Relaxed structures from a DFT study of CH2CHOH adsorbed on Co(0001)

They can include metastable forms and reference structures, such as a clean host or a free molecule. Learned potentials proposed many of the starting structures, and made any amorphous part.

A slab (C2Co64H4O, net moment 103.1 μB), relaxed in rev-vdW-DF2 with the first 32 atoms held:
71
Lattice="9.913 0 0 -4.9565 8.5849 0 0 0 22.5" pbc="T T F"
Co 0 1.431 6
Co 2.478 1.431 6
Co 4.957 1.431 6
Co 7.435 1.431 6
Co -1.239 3.577 6
Co 1.239 3.577 6
Co 3.717 3.577 6
Co 6.196 3.577 6
Co -2.478 5.723 6
Co 0 5.723 6
Co 2.478 5.723 6
Co 4.957 5.723 6
Co -3.717 7.87 6
Co -1.239 7.87 6
Co 1.239 7.87 6
Co 3.717 7.87 6
Co 1.239 0.715 8.001
Co 3.717 0.715 8.001
Co 6.196 0.715 8.001
Co 8.674 0.715 8.001
Co 0 2.862 8.001
Co 2.478 2.862 8.001
Co 4.957 2.862 8.001
Co 7.435 2.862 8.001
Co -1.239 5.008 8.001
Co 1.239 5.008 8.001
Co 3.717 5.008 8.001
Co 6.196 5.008 8.001
Co -2.478 7.154 8.001
Co 0 7.154 8.001
Co 2.478 7.154 8.001
Co 4.957 7.154 8.001
Co 0.012 1.425 10.041
Co 2.484 1.431 10.037
Co 4.967 1.425 10.028
Co 7.442 1.429 10.03
Co -1.23 3.572 10.04
Co 3.709 3.558 10.042
Co 6.202 3.574 10.036
Co -2.47 5.72 10.038
Co 0.016 5.712 10.049
Co 2.475 5.713 10.039
Co 4.967 5.721 10.032
Co -3.708 7.872 10.047
Co -1.232 7.861 10.032
Co 1.246 7.866 10.033
Co 3.728 7.86 10.027
Co 1.249 3.574 10.072
Co 3.756 5.01 11.944
Co 1.257 0.714 12.005
Co 3.747 0.706 11.959
Co 6.202 0.713 11.975
Co 8.654 0.689 11.957
Co -0.033 2.834 11.998
Co 4.966 2.856 11.972
Co 7.427 2.855 11.974
Co -1.247 5.008 11.971
Co 1.247 5.042 12.034
Co 6.204 5.006 11.982
Co -2.468 7.152 11.979
Co 0.004 7.166 11.973
Co 2.494 7.16 11.962
Co 4.961 7.154 11.979
Co 2.494 2.87 12.088
C 1.236 2.302 13.669
H 0.185 2.685 13.872
C 2.236 3.299 13.992
H 1.363 1.31 14.144
O 1.669 4.591 14.21
H 2.395 5.234 14.362
H 3.069 3.068 14.664

A slab (C2Co64H4O, net moment 103.2 μB), relaxed in rev-vdW-DF2 with the first 32 atoms held:
71
Lattice="9.913 0 0 -4.9565 8.5849 0 0 0 22.5" pbc="T T F"
Co 0 1.431 6
Co 2.478 1.431 6
Co 4.957 1.431 6
Co 7.435 1.431 6
Co -1.239 3.577 6
Co 1.239 3.577 6
Co 3.717 3.577 6
Co 6.196 3.577 6
Co -2.478 5.723 6
Co 0 5.723 6
Co 2.478 5.723 6
Co 4.957 5.723 6
Co -3.717 7.87 6
Co -1.239 7.87 6
Co 1.239 7.87 6
Co 3.717 7.87 6
Co 1.239 0.715 8.001
Co 3.717 0.715 8.001
Co 6.196 0.715 8.001
Co 8.674 0.715 8.001
Co 0 2.862 8.001
Co 2.478 2.862 8.001
Co 4.957 2.862 8.001
Co 7.435 2.862 8.001
Co -1.239 5.008 8.001
Co 1.239 5.008 8.001
Co 3.717 5.008 8.001
Co 6.196 5.008 8.001
Co -2.478 7.154 8.001
Co 0 7.154 8.001
Co 2.478 7.154 8.001
Co 4.957 7.154 8.001
Co 0.011 1.422 10.044
Co 2.476 1.424 10.044
Co 4.965 1.427 10.03
Co 7.439 1.424 10.031
Co -1.233 3.571 10.036
Co 1.245 3.572 10.037
Co 3.722 3.57 10.03
Co 6.203 3.584 10.044
Co 0.004 5.718 10.033
Co 2.477 5.721 10.026
Co -3.71 7.863 10.039
Co -1.231 7.861 10.033
Co 1.248 7.866 10.038
Co 3.737 7.853 10.043
Co -2.478 5.721 10.058
Co 4.972 5.731 10.062
Co 3.688 5 11.941
Co 1.228 0.715 12.011
Co 3.742 0.731 11.962
Co 6.198 0.711 11.979
Co 8.65 0.717 11.964
Co 4.946 2.848 11.965
Co 7.444 2.847 11.973
Co 0.004 2.857 11.975
Co 2.478 2.857 11.982
Co -1.222 4.997 11.97
Co 1.239 5.001 11.977
Co 6.193 4.968 12.036
Co 0.013 7.146 11.974
Co 2.476 7.147 11.969
Co -2.439 7.167 11.994
Co 4.948 7.156 12.09
C -3.712 7.701 13.68
H -2.662 7.321 13.879
C 5.195 6.707 13.992
H 1.116 0.109 14.152
O 5.753 5.41 14.203
H 5.023 4.772 14.354
H 4.358 6.936 14.658

A slab (C2Co64H4O, net moment 103.3 μB), relaxed in rev-vdW-DF2 with the first 32 atoms held:
71
Lattice="9.913 0 0 -4.9565 8.5849 0 0 0 22.5" pbc="T T F"
Co 0 1.431 6
Co 2.478 1.431 6
Co 4.957 1.431 6
Co 7.435 1.431 6
Co -1.239 3.577 6
Co 1.239 3.577 6
Co 3.717 3.577 6
Co 6.196 3.577 6
Co -2.478 5.723 6
Co 0 5.723 6
Co 2.478 5.723 6
Co 4.957 5.723 6
Co -3.717 7.87 6
Co -1.239 7.87 6
Co 1.239 7.87 6
Co 3.717 7.87 6
Co 1.239 0.715 8.001
Co 3.717 0.715 8.001
Co 6.196 0.715 8.001
Co 8.674 0.715 8.001
Co 0 2.862 8.001
Co 2.478 2.862 8.001
Co 4.957 2.862 8.001
Co 7.435 2.862 8.001
Co -1.239 5.008 8.001
Co 1.239 5.008 8.001
Co 3.717 5.008 8.001
Co 6.196 5.008 8.001
Co -2.478 7.154 8.001
Co 0 7.154 8.001
Co 2.478 7.154 8.001
Co 4.957 7.154 8.001
Co 2.48 1.418 10.034
Co 4.966 1.429 10.032
Co 7.446 1.422 10.033
Co -1.214 3.559 10.049
Co 3.726 3.577 10.027
Co 6.199 3.578 10.029
Co -2.47 5.714 10.037
Co 0.007 5.721 10.036
Co 2.481 5.719 10.041
Co 4.962 5.723 10.036
Co -3.709 7.874 10.045
Co -1.23 7.863 10.032
Co 1.246 7.864 10.036
Co 3.724 7.875 10.047
Co 0.019 1.43 10.063
Co 1.226 3.562 10.051
Co 2.513 2.875 11.937
Co 7.394 2.877 11.943
Co 1.272 0.694 12.029
Co 3.741 0.713 11.963
Co 6.194 0.713 11.972
Co 8.662 0.73 11.999
Co 4.954 2.861 11.979
Co -1.243 5.008 11.974
Co 1.249 5.007 11.975
Co 3.72 5.009 11.981
Co 6.193 5.011 11.979
Co -2.461 7.141 11.969
Co 4.954 7.136 11.968
Co 0.009 7.154 11.977
Co 2.48 7.156 11.983
Co -0.022 2.88 12.122
C -0.147 1.842 13.888
H 8.856 1.263 14.133
C -0.108 3.245 14.124
O 0.989 1.024 14.158
H 1.756 1.597 14.373
H -1.032 3.732 14.45
H 0.799 3.683 14.555

A slab (C2Co64H4O, net moment 103.2 μB), relaxed in rev-vdW-DF2 with the first 32 atoms held:
71
Lattice="9.913 0 0 -4.9565 8.5849 0 0 0 22.5" pbc="T T F"
Co 0 1.431 6
Co 2.478 1.431 6
Co 4.957 1.431 6
Co 7.435 1.431 6
Co -1.239 3.577 6
Co 1.239 3.577 6
Co 3.717 3.577 6
Co 6.196 3.577 6
Co -2.478 5.723 6
Co 0 5.723 6
Co 2.478 5.723 6
Co 4.957 5.723 6
Co -3.717 7.87 6
Co -1.239 7.87 6
Co 1.239 7.87 6
Co 3.717 7.87 6
Co 1.239 0.715 8.001
Co 3.717 0.715 8.001
Co 6.196 0.715 8.001
Co 8.674 0.715 8.001
Co 0 2.862 8.001
Co 2.478 2.862 8.001
Co 4.957 2.862 8.001
Co 7.435 2.862 8.001
Co -1.239 5.008 8.001
Co 1.239 5.008 8.001
Co 3.717 5.008 8.001
Co 6.196 5.008 8.001
Co -2.478 7.154 8.001
Co 0 7.154 8.001
Co 2.478 7.154 8.001
Co 4.957 7.154 8.001
Co 0.012 1.422 10.045
Co 2.487 1.426 10.044
Co 4.95 1.414 10.049
Co 7.443 1.426 10.04
Co -1.23 3.572 10.036
Co 1.253 3.571 10.046
Co 3.715 3.571 10.036
Co 6.208 3.574 10.026
Co -2.47 5.718 10.031
Co 0.009 5.718 10.037
Co 2.487 5.72 10.036
Co 4.966 5.719 10.037
Co -3.711 7.875 10.04
Co 1.251 7.863 10.036
Co 3.725 7.864 10.037
Co -1.227 7.883 10.053
Co 4.99 2.878 11.938
Co 1.24 0.707 12.016
Co 6.207 0.712 11.976
Co 8.679 0.71 11.977
Co -0.016 2.872 11.964
Co 2.499 2.866 12.018
Co 7.438 2.858 11.981
Co -1.231 5.004 11.979
Co 1.249 5.005 11.977
Co 3.727 5.007 11.974
Co 6.2 5.002 11.981
Co -2.468 7.117 11.953
Co 0.011 7.144 11.972
Co 2.488 7.148 11.977
Co 4.962 7.148 11.972
Co 3.736 0.7 12.109
C 2.527 1.376 13.665
H 1.554 0.856 13.916
H 2.492 2.434 14.028
C 3.675 0.618 14.142
H 4.934 2.066 14.402
H -1.455 8.197 14.536
O 4.725 1.195 14.808

A slab (C2Co64H4O, net moment 103.2 μB), relaxed in rev-vdW-DF2 with the first 32 atoms held:
71
Lattice="9.913 0 0 -4.9565 8.5849 0 0 0 22.5" pbc="T T F"
Co 0 1.431 6
Co 2.478 1.431 6
Co 4.957 1.431 6
Co 7.435 1.431 6
Co -1.239 3.577 6
Co 1.239 3.577 6
Co 3.717 3.577 6
Co 6.196 3.577 6
Co -2.478 5.723 6
Co 0 5.723 6
Co 2.478 5.723 6
Co 4.957 5.723 6
Co -3.717 7.87 6
Co -1.239 7.87 6
Co 1.239 7.87 6
Co 3.717 7.87 6
Co 1.239 0.715 8.001
Co 3.717 0.715 8.001
Co 6.196 0.715 8.001
Co 8.674 0.715 8.001
Co 0 2.862 8.001
Co 2.478 2.862 8.001
Co 4.957 2.862 8.001
Co 7.435 2.862 8.001
Co -1.239 5.008 8.001
Co 1.239 5.008 8.001
Co 3.717 5.008 8.001
Co 6.196 5.008 8.001
Co -2.478 7.154 8.001
Co 0 7.154 8.001
Co 2.478 7.154 8.001
Co 4.957 7.154 8.001
Co 0.012 1.427 10.028
Co 2.487 1.429 10.033
Co 4.968 1.428 10.05
Co 1.248 3.574 10.04
Co 3.732 3.571 10.047
Co 6.21 3.566 10.043
Co -2.465 5.72 10.026
Co 0.007 5.717 10.042
Co 2.484 5.718 10.04
Co 4.958 5.721 10.027
Co -3.708 7.866 10.037
Co -1.228 7.864 10.032
Co 1.248 7.873 10.044
Co 3.725 7.862 10.032
Co 7.441 1.436 10.055
Co -1.247 3.563 10.056
Co 6.194 5.039 11.934
Co 1.248 0.711 11.975
Co 3.698 0.697 11.96
Co 6.204 0.705 12.018
Co 8.711 0.69 11.951
Co 0.014 2.855 11.972
Co 2.484 2.856 11.979
Co 4.963 2.87 12.015
Co -1.236 5.008 11.978
Co 1.246 5.005 11.982
Co 3.724 5.009 11.98
Co -2.473 7.148 11.975
Co 2.488 7.146 11.978
Co 4.966 7.147 11.98
Co 0.002 7.15 11.977
Co 7.454 2.857 12.1
C 6.276 2.147 13.662
H 6.249 1.048 13.924
H 5.338 2.641 14.021
C 7.501 2.782 14.131
H 6.846 4.587 14.391
H 8.294 2.141 14.527
O 7.509 3.983 14.794
